Relaxed surfaces of Se3As2Zn2Li8 (R-3m)

Miller indices refer to the conventional cell with roughly a = 4.2 Å, c = 51.1 Å. A slab's termination, or an adsorbate's site, needn't be the most stable one. Unless it was free, the lattice is the bulk crystal's, which may come from another functional.

A (0001) slab (2 As, 8 Li, 3 Se and 2 Zn atoms), relaxed in r2SCAN+rVV10 with the first 7 atoms held:
15
Lattice="4.1838 0 0 -2.0919 3.6233 0 0 0 29.6897" pbc="T T F"
Se 0 2.416 11.349
Li 0 0 12.216
Li 0 2.416 13.934
Se 0 0 14.801
Li 2.092 1.208 15.667
Li 0 0 17.373
As 2.092 1.208 18.332
Li 0 0 7.181
Se 2.092 1.208 7.866
Li 0 2.416 8.778
Li 2.092 1.208 10.467
Zn 0 2.416 19.137
Zn 2.092 1.208 20.899
As 0 2.416 21.736
Li 0 0 22.524

A (01-15) slab (6 As, 24 Li, 9 Se and 6 Zn atoms), relaxed in r2SCAN+rVV10:
45
Lattice="4.1838 0 0 2.0919 18.3575 0 0 0 22.6411" pbc="T T F"
Li 4.184 0.011 7.132
Li 2.092 3.67 7.092
Li 2.092 11.097 7.092
Li 4.184 14.72 7.165
Zn 4.184 7.426 7.6
Se 4.184 2.453 7.794
Se 4.184 17.159 7.829
As 2.092 6.183 7.861
As 4.184 9.816 7.851
Se 2.092 13.507 7.862
Li 2.092 1.244 8.712
Li 4.184 4.843 8.713
Li 2.092 15.948 8.748
Li 4.184 12.301 8.789
Zn 2.092 8.866 8.907
Li 4.184 2.468 10.4
Zn 2.092 6.159 10.397
Li 4.184 17.183 10.429
Li 4.184 9.891 10.529
Li 2.092 13.534 10.464
Se 2.092 1.268 11.282
As 4.184 5.013 11.276
Se 2.092 15.974 11.321
As 2.092 8.576 11.365
Se 4.184 12.322 11.359
Li 2.092 3.699 12.112
Li 4.184 0.056 12.177
Zn 4.184 7.431 12.244
Li 2.092 11.122 12.242
Li 4.184 14.764 12.212
Zn 4.184 4.724 13.734
Li 2.092 1.289 13.852
Li 2.092 8.747 13.928
Li 4.184 12.346 13.929
Li 2.092 15.999 13.894
Se 4.184 0.083 14.779
As 2.092 3.773 14.79
As 4.184 7.407 14.78
Se 2.092 11.137 14.847
Se 4.184 14.789 14.813
Zn 2.092 6.164 15.041
Li 4.184 2.493 15.55
Li 4.184 9.92 15.549
Li 2.092 13.579 15.509
Li 4.184 17.227 15.477

A (0001) slab (2 As, 8 Li, 3 Se and 2 Zn atoms), relaxed in r2SCAN+rVV10 with the first 7 atoms held:
15
Lattice="4.1838 0 0 -2.0919 3.6233 0 0 0 29.6774" pbc="T T F"
Se 0 2.416 11.35
Li 0 0 12.216
Li 0 2.416 13.922
As 0 0 14.881
Zn 2.092 1.208 15.657
Zn 0 0 17.473
As 2.092 1.208 18.25
Li 0 0 7.182
Se 2.092 1.208 7.868
Li 0 2.416 8.779
Li 2.092 1.208 10.471
Li 0 2.416 19.209
Li 2.092 1.208 20.895
Se 0 2.416 21.802
Li 0 0 22.485

A (01-18) slab (8 As, 32 Li, 12 Se and 8 Zn atoms), relaxed in r2SCAN+rVV10:
60
Lattice="4.1838 0 0 0 19.8465 0 0 0 27.3108" pbc="T T F"
Li 0 5.176 6.996
As 2.092 3.704 7.58
Li 2.092 8.724 7.732
Se 0 7.437 8.213
Li 0 12.334 8.31
Zn 0 2.913 8.454
Se 2.092 11.04 8.805
Li 2.092 6.019 8.86
Li 2.092 15.945 8.888
Se 0 14.64 9.402
Li 0 9.668 9.487
Li 2.092 13.273 10.084
As 2.092 18.287 10.123
Zn 0 19.537 10.054
Li 2.092 3.482 10.175
Li 0 16.802 10.729
As 0 1.992 10.836
Li 0 7.002 10.75
Li 2.092 10.591 11.355
Se 2.092 5.662 11.491
Zn 2.092 0.847 11.626
Se 0 9.26 12.04
Li 0 14.177 11.96
Li 0 4.373 12.155
Se 2.092 12.869 12.629
Zn 2.092 17.834 12.628
Li 2.092 7.921 12.71
Li 0 11.498 13.282
As 0 16.561 13.293
Li 0 1.659 13.48
Li 2.092 15.103 13.831
As 2.092 0.201 14.018
Li 2.092 5.264 14.029
Li 0 8.841 14.601
Se 0 3.893 14.682
Zn 0 18.774 14.683
Li 2.092 12.389 15.156
Se 2.092 7.502 15.271
Li 2.092 2.584 15.351
Zn 0 15.914 15.685
Se 0 11.099 15.82
Li 0 6.171 15.955
As 2.092 14.769 16.475
Li 2.092 9.76 16.561
Li 2.092 19.806 16.582
Li 0 13.28 17.135
Li 0 3.489 17.227
As 0 18.321 17.188
Zn 2.092 17.071 17.257
Li 2.092 7.094 17.824
Se 2.092 2.122 17.908
Li 0 0.816 18.422
Se 0 5.721 18.506
Li 0 10.742 18.45
Zn 2.092 13.849 18.857
Li 2.092 4.428 19.001
Se 2.092 9.325 19.097
Li 0 8.037 19.579
As 0 13.057 19.731
Li 2.092 11.586 20.314

A (0 1 -1 11) slab (8 As, 32 Li, 12 Se and 8 Zn atoms), relaxed in r2SCAN+rVV10 with the first 24 atoms held:
60
Lattice="4.1838 0 0 2.0919 21.841 0 0 0 26.9666" pbc="T T F"
Li 2.092 3.114 11.309
Se 4.184 17.235 11.479
Li 4.184 9.514 11.649
Li 2.092 15.811 11.91
As 2.092 8.018 12.024
Li 2.092 0.291 12.188
Zn 4.184 6.667 12.51
Se 2.092 20.709 12.62
Li 2.092 12.978 12.782
Li 4.184 19.287 13.052
Se 4.184 11.556 13.213
Zn 4.184 3.757 13.323
Li 2.092 10.134 13.645
As 2.092 2.406 13.809
Li 4.184 16.454 13.924
Li 4.184 0.91 14.185
Se 2.092 15.031 14.355
Li 2.092 7.31 14.525
Li 4.184 13.607 14.786
As 4.184 5.814 14.9
Li 2.092 19.928 15.064
Zn 2.092 4.463 15.386
Se 4.184 18.505 15.496
Li 4.184 10.774 15.658
Li 2.092 17.482 7.09
Se 4.184 16.108 7.436
Li 2.092 14.872 7.924
Li 4.184 20.877 8.281
Se 2.092 19.549 8.578
Li 2.092 11.647 8.757
Li 4.184 18.06 9.026
As 4.184 10.154 9.084
Li 4.184 2.446 9.331
Se 2.092 1.144 9.717
Zn 2.092 9.24 9.817
Li 4.184 15.222 9.844
Li 2.092 21.517 10.186
Se 2.092 13.755 10.252
Li 4.184 12.281 10.686
As 4.184 4.6 10.867
Zn 2.092 5.868 10.888
Li 2.092 18.655 11.005
Li 2.092 17.072 15.994
Zn 2.092 1.508 16.15
Se 2.092 9.317 16.109
Li 4.184 8.045 16.315
As 4.184 0.202 16.726
Li 2.092 14.235 16.805
Li 4.184 20.461 17.134
Se 4.184 12.769 17.266
Li 4.184 5.036 17.37
Li 2.092 11.433 17.563
Zn 4.184 2.385 17.774
As 2.092 3.673 17.813
Li 4.184 17.738 18.017
Se 2.092 16.229 18.429
Li 4.184 14.884 18.699
Zn 2.092 20.737 18.931
As 4.184 19.816 19.657
Li 2.092 18.264 19.996
